Relaxed structures from a DFT study of one Co atom on free-standing monolayer 1T-TiS2 with two S vacancies, one in each face and as close as they can be

They can include metastable forms and reference structures, such as a clean host or a free molecule. Learned potentials proposed many of the starting structures, and made any amorphous part.

A slab (CoS30Ti16, net moment 1 μB), relaxed in r2SCAN+rVV10:
47
Lattice="13.645 0 0 -6.8225 11.8169 0 0 0 17" pbc="T T F"
S -2.489 8.345 6.844
S 7.722 8.395 6.818
S -0.786 11.386 6.809
S 4.273 2.529 6.856
S 7.717 2.536 6.861
S 9.408 5.408 6.866
S 5.975 5.485 6.873
S 0.859 8.387 6.941
S -4.186 11.379 6.857
S 2.478 5.406 7.048
S 4.231 8.476 6.97
S 2.631 11.346 7.011
S 11.19 2.443 7.107
S -0.741 5.341 7.124
Ti -2.445 10.355 8.191
Ti 6.06 1.542 8.256
Ti 4.315 4.49 8.307
Ti 7.649 4.493 8.313
Ti -4.23 7.344 8.282
Ti 5.94 7.423 8.299
Ti -0.883 7.485 8.317
Ti -5.662 10.135 8.269
Ti 0.754 10.372 8.296
Ti 2.866 1.464 8.351
Ti 9.212 1.5 8.383
Ti 10.97 4.606 8.398
Ti 2.574 7.429 8.386
Ti 3.971 10.219 8.573
Ti 0.911 4.777 8.692
S 0.599 0.677 8.934
Ti 12.239 1.784 8.97
S 6.057 9.555 9.543
S 4.327 0.48 9.736
S 6.009 3.488 9.713
S 7.676 6.464 9.697
S -4.157 9.366 9.719
S -0.861 9.381 9.737
S 7.585 0.51 9.771
S 2.753 3.491 9.835
S 9.317 3.525 9.77
S -2.579 6.506 9.792
S 4.34 6.486 9.761
S 2.411 9.34 9.902
S 10.827 0.424 10.029
Co 0.899 2.54 10.003
S 0.85 6.597 9.964
S -0.94 3.667 10.191

A slab (CoS30Ti16, net moment 5 μB), relaxed in r2SCAN+rVV10:
47
Lattice="13.645 0 0 -6.8225 11.8169 0 0 0 17" pbc="T T F"
S 0.809 2.397 7.039
S 4.324 2.498 6.967
S 11.015 2.475 6.999
S -0.877 5.425 7.019
S 2.587 5.418 7.006
S 9.324 5.384 7.007
S -2.565 8.35 7.022
S 7.65 8.301 6.999
S 0.84 8.364 7.045
S -4.346 11.324 7.046
S -0.843 11.347 7.008
S 7.66 2.454 7.056
S 5.956 5.409 7.055
S 4.245 8.455 7.148
S 2.622 11.266 7.149
Ti 2.73 1.583 8.259
Ti 9.364 1.489 8.432
Ti -0.942 1.809 8.42
Ti 0.87 4.494 8.397
Ti 11.008 4.529 8.443
Ti 9.421 7.276 8.447
Ti -0.874 7.375 8.423
Ti 5.97 7.368 8.432
Ti -5.73 10.095 8.422
Ti -2.501 10.327 8.403
Ti 6.03 1.457 8.5
Ti 7.661 4.423 8.515
Ti 4.276 4.497 8.496
Ti 2.482 7.306 8.459
Ti 0.743 10.319 8.455
Ti 3.982 10.176 8.745
S 4.184 0.517 9.795
S 2.536 3.372 9.798
S 7.645 0.489 9.89
S 11.122 0.526 9.869
S 5.953 3.44 9.882
S 9.366 3.445 9.876
S -0.846 3.484 9.897
S -2.551 6.405 9.9
S 0.807 6.375 9.874
S 4.243 6.378 9.887
S 7.661 6.394 9.877
S -4.226 9.342 9.898
S -0.902 9.336 9.875
S 6.015 9.376 9.872
Co 6.39 11.573 9.856
S 2.41 9.273 10.034

A slab (CoS30Ti16, net moment 1 μB), relaxed in r2SCAN+rVV10:
47
Lattice="13.645 0 0 -6.8225 11.8169 0 0 0 17" pbc="T T F"
S 4.278 2.477 6.834
S -0.855 5.433 6.83
S 2.618 5.468 6.833
S 0.834 2.448 6.915
S 7.686 2.426 6.885
S 11.142 2.422 6.933
S 9.386 5.419 6.885
S 6.042 5.468 6.867
S 0.902 8.373 6.909
S -2.53 8.431 7.023
S -0.882 11.249 6.972
S 2.657 11.298 6.998
S 4.352 8.495 7.068
S 7.737 8.543 7.151
Ti 0.883 4.528 8.206
Ti 6.012 1.454 8.294
Ti 9.378 1.469 8.331
Ti 2.651 1.833 8.315
Ti 7.719 4.4 8.313
Ti -2.594 4.492 8.287
Ti 4.365 4.492 8.271
Ti -0.748 7.288 8.289
Ti 2.571 7.336 8.278
Ti 0.885 10.338 8.344
Ti -0.888 1.749 8.449
Ti 5.959 7.242 8.395
Ti -4.123 7.271 8.407
Ti -2.233 10.151 8.601
Ti 4.026 10.24 8.607
Ti 7.783 9.72 9.067
S 0.972 0.202 9.195
S 4.15 0.475 9.582
S 5.985 3.428 9.693
S 9.385 3.489 9.719
S 2.587 3.553 9.735
S 0.924 6.393 9.727
S 7.644 0.519 9.752
S -0.794 3.539 9.778
S -2.438 6.321 9.784
S 4.256 6.349 9.765
S 7.703 6.33 9.772
S 10.988 0.637 9.856
S -0.665 9.245 9.893
S 2.473 9.272 9.899
Co 5.918 11.329 9.877
S -3.954 9.147 10.082
S 5.863 9.177 10.17

A slab (CoS30Ti16, net moment 3 μB), relaxed in r2SCAN+rVV10:
47
Lattice="13.645 0 0 -6.8225 11.8169 0 0 0 17" pbc="T T F"
S 0.738 2.457 6.902
S 4.422 2.556 6.895
S -4.325 11.23 6.901
S -0.889 5.445 7.015
S 2.612 5.421 6.991
S -2.553 8.328 7.017
S 0.862 8.377 7.031
S -0.822 11.374 6.988
S 7.731 2.478 7.104
S 11.092 2.488 7.08
S 9.34 5.396 7.063
S 6.008 5.461 7.107
S 4.287 8.436 7.131
S 7.7 8.368 7.083
S 2.625 11.314 7.127
Ti 2.6 1.501 7.946
Ti 5.976 1.505 8.446
Ti 0.881 4.547 8.352
Ti 2.516 7.316 8.44
Ti -0.842 7.397 8.421
Ti -2.441 10.312 8.356
Ti 0.766 10.344 8.441
Ti 9.38 1.479 8.53
Ti -0.875 1.835 8.508
Ti 4.293 4.425 8.453
Ti 7.691 4.442 8.549
Ti -2.6 4.53 8.482
Ti -4.201 7.305 8.486
Ti 5.973 7.393 8.536
Ti -5.668 10.151 8.513
Ti 3.991 10.189 8.666
S 4.123 0.492 9.74
S 2.483 3.325 9.737
S 11.299 0.479 9.752
S 6.063 9.551 9.752
S 7.648 0.502 9.883
S 5.93 3.426 9.888
S -0.806 3.546 9.926
S 9.391 3.455 9.931
S -2.514 6.428 9.922
S 0.841 6.388 9.86
S 4.257 6.377 9.882
S 7.686 6.411 9.933
S -4.154 9.35 9.93
S -0.87 9.352 9.864
S 2.44 9.288 9.989
Co 1.89 1.09 10.105

A slab (CoS30Ti16, net moment 1 μB), relaxed in r2SCAN+rVV10:
47
Lattice="13.645 0 0 -6.8225 11.8169 0 0 0 17" pbc="T T F"
S 0.808 2.394 7.046
S 4.319 2.498 6.972
S 11.011 2.477 6.999
S -0.877 5.422 7.018
S 2.583 5.418 7.012
S 9.321 5.384 7.011
S -2.566 8.349 7.019
S 7.649 8.301 7.001
S 0.842 8.366 7.043
S -4.344 11.322 7.042
S -0.84 11.351 7.011
S 7.66 2.457 7.056
S 5.953 5.409 7.061
S 4.246 8.456 7.148
S 2.623 11.27 7.143
Ti 2.732 1.574 8.267
Ti 9.36 1.489 8.436
Ti -0.95 1.808 8.421
Ti 0.867 4.49 8.397
Ti 11.009 4.526 8.443
Ti 9.423 7.275 8.447
Ti -0.875 7.378 8.418
Ti 5.97 7.367 8.441
Ti -5.728 10.096 8.421
Ti -2.495 10.327 8.403
Ti 6.03 1.458 8.496
Ti 7.659 4.424 8.517
Ti 4.276 4.493 8.505
Ti 2.483 7.31 8.456
Ti 0.747 10.319 8.459
Ti 3.979 10.182 8.739
S 4.186 0.512 9.803
S 2.531 3.37 9.8
S 7.644 0.488 9.89
S 11.129 0.523 9.873
S 5.952 3.439 9.885
S 9.365 3.444 9.879
S -0.849 3.491 9.893
S -2.551 6.406 9.9
S 0.811 6.371 9.873
S 4.24 6.382 9.891
S 7.663 6.393 9.881
S -4.226 9.341 9.895
S -0.9 9.332 9.877
S 6.014 9.383 9.871
Co 6.403 11.578 9.856
S 2.409 9.27 10.028

A slab (CoS30Ti16, net moment 5 μB), relaxed in r2SCAN+rVV10:
47
Lattice="13.645 0 0 -6.8225 11.8169 0 0 0 17" pbc="T T F"
S 4.319 2.504 6.802
S 7.757 2.53 6.835
S 9.4 5.433 6.831
S 5.962 5.462 6.829
S -2.51 8.379 6.793
S -4.222 11.343 6.841
S -0.734 11.388 6.816
S 2.512 5.474 6.95
S 0.91 8.454 6.906
S 7.685 8.457 6.858
S -0.764 5.437 6.976
S 4.308 8.559 7.033
S 11.228 2.458 7.092
S 2.75 11.36 7.1
Ti 5.982 7.307 8.24
Ti -4.215 7.352 8.231
Ti -2.431 10.348 8.173
Ti 2.945 1.401 8.27
Ti 6.088 1.562 8.262
Ti 4.263 4.465 8.284
Ti 7.699 4.486 8.292
Ti -2.588 4.65 8.348
Ti 2.595 7.452 8.339
Ti -0.868 7.557 8.259
Ti -5.698 10.184 8.347
Ti 0.804 10.412 8.298
Ti 9.231 1.572 8.368
Ti 0.876 4.841 8.544
Ti 4.041 10.214 8.688
S 0.635 0.733 8.963
Ti 12.297 1.892 8.972
S 2.499 3.376 9.545
S 4.374 0.488 9.711
S 5.976 3.506 9.683
S 9.346 3.557 9.747
S 4.323 6.396 9.715
S 7.7 6.441 9.677
S -2.559 6.557 9.74
S -4.141 9.382 9.717
S -0.82 9.426 9.721
S 7.634 0.553 9.773
S 6.102 9.286 9.793
S 0.867 6.624 9.868
S 2.441 9.335 9.941
S -0.858 3.8 10
Co 5.987 11.376 10.128
S 10.883 0.571 10.207

A slab (S30Ti16, net moment 2 μB), relaxed in r2SCAN+rVV10:
46
Lattice="13.645 0 0 -6.8225 11.8169 0 0 0 17" pbc="T T F"
S 0.89 2.544 6.875
S 4.322 2.473 6.904
S 11.104 2.473 6.903
S -0.865 5.476 6.891
S 2.646 5.476 6.894
S 7.713 2.417 6.982
S 6.06 5.439 6.977
S 9.366 5.438 6.976
S 0.89 8.363 6.986
S -2.558 8.448 7.115
S 4.339 8.449 7.117
S -0.88 11.256 7.063
S 2.662 11.255 7.064
S 7.713 8.498 7.221
Ti 0.889 4.538 8.248
Ti -0.873 1.813 8.334
Ti 2.652 1.813 8.333
Ti 6.019 1.454 8.39
Ti 9.404 1.454 8.388
Ti 7.715 4.415 8.425
Ti -2.593 4.502 8.353
Ti 4.375 4.501 8.354
Ti -0.775 7.307 8.364
Ti 2.551 7.307 8.365
Ti 0.889 10.328 8.414
Ti -4.154 7.272 8.509
Ti 5.935 7.271 8.51
Ti -2.251 10.173 8.682
Ti 4.03 10.174 8.683
S 0.89 0.216 8.876
Ti 7.712 9.783 9.066
S 4.146 0.495 9.66
S 11.278 0.496 9.662
S 7.712 0.516 9.821
S 5.986 3.421 9.79
S 9.438 3.421 9.79
S -0.787 3.525 9.771
S 2.564 3.523 9.771
S 0.889 6.395 9.794
S -2.453 6.331 9.865
S 4.232 6.331 9.865
S 7.713 6.305 9.884
S -0.691 9.259 9.974
S 2.467 9.259 9.973
S -4.042 9.213 10.125
S 5.823 9.213 10.125
